Relaxed structures: R-3m LaSb5O12(10-14) on Pm-3m BaSnO3(110)

1 cell of LaSb5O12(10-14) on 3 of BaSnO3(110), with [1-210] along [1-11]; the film is strained by +0.7% and −2.0% in the plane and +0.6% along its normal. The learned potential PET-MAD placed the film on the substrate, for up to three pairs of terminations. DFT then relaxed up to 6 Å on each side of the interface, with the rest of the substrate held and the rest of the film rigid, and the same atoms of each slab alone.

The interface (21 Ba, 6 La, 135 O, 30 Sb and 21 Sn atoms), relaxed in r2SCAN+rVV10:
213
Lattice="4.1233 5.8312 0 -8.2465 5.8312 0 0 0 56" pbc="T T F"
O -6.184 4.471 7.012
O -2.061 4.47 7.012
O 2.063 4.471 7.012
Ba -4.122 5.684 8.02
Ba 0.001 5.684 8.02
Ba -4.122 11.515 8.02
O 0.001 2.621 8.164
O -4.122 8.452 8.164
O 0.001 8.452 8.164
Sn -2.06 2.974 8.261
Sn 2.063 2.974 8.261
Sn -2.06 8.805 8.261
O -6.185 7.136 9.46
O -2.061 7.136 9.46
O 2.062 7.136 9.46
O -2.065 4.23 9.832
O 2.058 4.23 9.832
O -2.065 10.061 9.832
O -0.001 0.017 11.091
Ba -0.002 2.889 11.142
Sn -6.185 5.826 11.095
O -4.124 5.848 11.091
Sn -2.062 5.826 11.095
O -0.001 5.848 11.091
Sn 2.061 5.826 11.095
Ba -4.126 8.72 11.142
Ba -0.003 8.72 11.142
O -2.062 1.458 12.564
O -6.185 4.373 12.564
O -2.062 4.373 12.564
O 2.062 4.373 12.564
O -6.185 7.289 12.564
O -2.062 7.289 12.564
Ba 0 0 14.022
O -4.123 2.916 14.022
Sn -2.062 2.916 14.022
O 0 2.916 14.022
Sn 2.062 2.916 14.022
Ba -4.123 5.831 14.022
Ba 0 5.831 14.022
O -4.123 8.747 14.022
Sn -2.062 8.747 14.022
O -2.062 1.458 15.48
O -6.185 4.373 15.48
O -2.062 4.373 15.48
O 2.062 4.373 15.48
O -6.185 7.289 15.48
O -2.062 7.289 15.48
O 0 0 16.938
Ba -4.123 2.916 16.938
Ba 0 2.916 16.938
Sn -6.185 5.831 16.938
O -4.123 5.831 16.938
Sn -2.062 5.831 16.938
O 0 5.831 16.938
Sn 2.062 5.831 16.938
Ba -4.123 8.747 16.938
O -2.062 1.458 18.395
O -6.185 4.373 18.395
O -2.062 4.373 18.395
O 2.062 4.373 18.395
O -6.185 7.289 18.395
O -2.062 7.289 18.395
Ba 0 0 19.853
O -4.123 2.916 19.853
Sn -2.062 2.916 19.853
O 0 2.916 19.853
Sn 2.062 2.916 19.853
Ba -4.123 5.831 19.853
Ba 0 5.831 19.853
O -4.123 8.747 19.853
Sn -2.062 8.747 19.853
O -2.062 1.458 21.311
O -6.185 4.373 21.311
O -2.062 4.373 21.311
O 2.062 4.373 21.311
O -6.185 7.289 21.311
O -2.062 7.289 21.311
O -0.017 5.798 22.662
Ba -4.145 8.747 22.71
O -4.127 11.629 22.743
Ba -0.005 2.942 22.783
Sn -2.023 5.83 22.799
Sn 2.023 5.821 22.766
Sn -6.178 5.855 22.75
O -4.088 5.859 22.783
Ba 0.002 8.712 22.751
O -2.069 1.53 24.093
O -6.264 7.38 24.105
O -6.1 4.447 24.241
O 2.104 4.372 24.221
O -2.138 4.361 24.341
O -1.954 7.256 24.344
O -4.072 8.559 25.441
Ba 4.004 5.777 25.495
Sn -2.141 2.813 25.65
Ba -3.9 5.858 25.606
Sn -2.093 8.872 25.646
O -0.013 2.991 25.701
Sn -6.157 8.715 25.657
O -0.093 8.697 25.838
O -6.038 6.836 26.674
Ba -0.004 5.798 26.864
O 2.224 7.127 26.917
O 2.257 4.12 27.222
O -2.771 10.12 27.2
O -1.74 3.717 27.781
Sb -0.347 2.234 28.093
O -4.452 4.619 28.123
O -2.323 6.266 28.141
Sb -6.012 5.719 28.216
Sb -2.842 4.777 29.238
O 0.432 3.598 29.444
La 2.931 4.226 29.4
O -5.53 7.314 29.371
O -1.029 1.081 29.503
O -6.898 5.162 29.839
O -3.086 3.02 30.28
O 0.959 5.907 30.355
O -1.633 5.229 30.724
O -4.159 5.428 30.777
Sb -2.051 1.493 31.096
Sb -5.838 6.396 31.141
Sb 0.065 4.38 31.195
Sb -2.205 8.184 31.478
O -3.934 9.162 31.488
O 1.808 3.625 31.708
O 3.33 5.917 31.784
O -0.908 2.849 31.94
La -2.908 4.342 32.808
O 1.015 7.544 32.764
O -1.336 9.373 32.791
O -2.843 6.979 32.893
Sb -4.986 10.161 32.868
O -0.404 5.143 32.959
O -4.985 5.801 33.821
O -5.095 8.594 34.044
O -3.531 10.818 34.046
O 2.105 5.148 34.243
Sb 0.491 6.3 34.257
Sb -5.895 4.258 34.595
Sb -3.835 7.176 34.593
Sb 0.09 2.218 34.931
O -1.525 3.37 34.945
O -4.137 3.527 35.143
O -2.574 5.756 35.143
O -2.688 8.55 35.372
O -0.611 0.983 36.311
O 1.008 3.291 36.312
Sb -2.691 4.18 36.322
O -6.388 5.069 36.335
O -4.775 7.377 36.333
La -4.751 10.01 36.322
O 1.425 5.642 37.279
O -2.809 2.603 37.502
O -1.245 4.827 37.504
O -3.855 4.989 37.701
Sb -5.469 6.141 37.715
Sb -1.549 1.185 38.051
Sb 0.515 4.099 38.053
Sb -1.747 7.891 38.389
O -3.362 9.042 38.403
O 2.272 3.368 38.601
O 3.835 5.597 38.601
O -0.402 2.56 38.83
La -2.464 4.02 39.78
O 0.021 4.91 39.793
O -2.448 6.655 39.769
O 1.635 7.218 39.791
O -0.829 8.963 39.77
Sb -4.528 9.852 39.78
O -4.536 5.483 40.737
O -4.646 8.276 40.96
O -3.082 10.5 40.962
O 2.554 4.83 41.159
Sb 0.94 5.982 41.172
Sb -5.446 3.94 41.511
Sb -3.386 6.858 41.509
Sb 0.54 1.901 41.847
O -1.075 3.052 41.861
O -3.688 3.209 42.059
O -2.125 5.439 42.059
O -2.239 8.232 42.288
O 1.425 3.029 43.21
Sb -2.242 3.865 43.215
O -4.364 7.069 43.23
O -0.13 0.677 43.271
O -5.948 4.744 43.259
La -4.291 9.677 43.282
O 1.866 5.375 44.234
O -2.352 2.304 44.422
O -0.825 4.528 44.411
O -3.393 4.751 44.595
Sb -5.06 5.858 44.616
Sb -1.061 0.876 45.012
Sb 0.93 3.817 44.969
O -2.952 8.686 45.407
O -5.557 8.935 45.469
Sb -1.267 7.62 45.615
O -3.955 11.103 45.611
O 0.014 2.299 45.774
La -2.238 3.735 46.503
O 0.366 4.659 46.701
O -0.19 8.77 46.739
O 2.103 6.977 46.754
Sb -4.178 9.486 46.786
O -2.013 6.372 47.127
O -4.476 7.739 47.647
O -2.552 9.846 47.912
Sb 1.357 5.689 48.034
O 2.901 4.536 48.085
Sb -3.028 7.061 48.713
O -2.31 8.901 48.98

The strained slab of R-3m LaSb5O12(10-14) alone (6 La, 72 O and 30 Sb atoms), relaxed in r2SCAN+rVV10:
108
Lattice="4.1233 5.8312 0 -8.2465 5.8312 0 0 0 35.84" pbc="T T F"
O -6.397 6.778 6.867
Sb -0.408 2.622 8.009
O -1.994 3.733 8.108
Sb -5.386 6.108 8.225
O -4.884 4.196 8.438
O -3.415 6.29 8.408
O -1.04 1.295 9.347
O 0.63 3.672 9.34
Sb -3.182 4.577 9.367
O -6.846 5.562 9.608
O -5.351 7.696 9.58
La -5.05 10.279 9.63
O 1.051 5.97 10.326
O -3.26 2.983 10.601
O -1.699 5.194 10.588
O -4.306 5.388 10.937
Sb -1.99 1.557 11.084
Sb 0.069 4.477 11.077
Sb -5.943 6.54 11.12
Sb -2.141 8.221 11.485
O -3.788 9.376 11.515
O 1.859 3.761 11.673
O 3.405 5.94 11.678
O -0.786 2.895 11.838
La -2.901 4.388 12.819
O -0.38 5.263 12.857
O -2.868 7.034 12.873
O 1.25 7.547 12.868
O -1.266 9.308 12.869
Sb -4.963 10.219 12.898
O -4.962 5.842 13.827
O -5.072 8.634 14.049
O -3.508 10.858 14.052
O 2.128 5.189 14.248
Sb 0.515 6.341 14.262
Sb -5.871 4.299 14.601
Sb -3.812 7.216 14.599
Sb 0.114 2.259 14.937
O -1.501 3.41 14.951
O -4.114 3.567 15.148
O -2.551 5.797 15.149
O -2.665 8.591 15.377
O -0.587 1.024 16.316
O 1.032 3.332 16.317
Sb -2.667 4.221 16.328
O -6.365 5.11 16.34
O -4.751 7.418 16.338
La -4.727 10.051 16.327
O 1.448 5.683 17.284
O -2.786 2.644 17.507
O -1.221 4.868 17.51
O -3.832 5.03 17.706
Sb -5.446 6.182 17.72
Sb -1.525 1.226 18.056
Sb 0.538 4.14 18.058
Sb -1.723 7.932 18.395
O -3.338 9.083 18.409
O 2.296 3.409 18.606
O 3.859 5.638 18.606
O -0.378 2.601 18.835
La -2.441 4.061 19.785
O 0.045 4.951 19.798
O -2.424 6.696 19.774
O 1.658 7.259 19.796
O -0.805 9.004 19.775
Sb -4.504 9.893 19.786
O -4.512 5.524 20.742
O -4.622 8.317 20.965
O -3.058 10.541 20.967
O 2.578 4.871 21.164
Sb 0.964 6.023 21.178
Sb -5.422 3.981 21.516
Sb -3.362 6.899 21.514
Sb 0.563 1.942 21.852
O -1.052 3.093 21.866
O -3.664 3.25 22.064
O -2.102 5.479 22.064
O -2.215 8.273 22.293
O 1.448 3.07 23.216
Sb -2.218 3.906 23.22
O -4.34 7.11 23.236
O -0.107 0.718 23.276
O -5.924 4.785 23.264
La -4.267 9.717 23.287
O 1.889 5.416 24.24
O -2.328 2.345 24.428
O -0.802 4.569 24.416
O -3.37 4.792 24.601
Sb -5.036 5.899 24.621
Sb -1.038 0.917 25.018
Sb 0.954 3.858 24.974
O -2.929 8.727 25.413
O -5.534 8.976 25.475
Sb -1.244 7.661 25.62
O -3.931 11.143 25.616
O 0.038 2.34 25.779
La -2.215 3.776 26.509
O 0.389 4.7 26.706
O -0.166 8.811 26.744
O 2.126 7.018 26.759
Sb -4.155 9.526 26.791
O -1.99 6.413 27.132
O -4.453 7.78 27.652
O -2.529 9.887 27.917
Sb 1.381 5.729 28.039
O 2.925 4.577 28.091
Sb -3.005 7.102 28.718
O -2.287 8.942 28.985
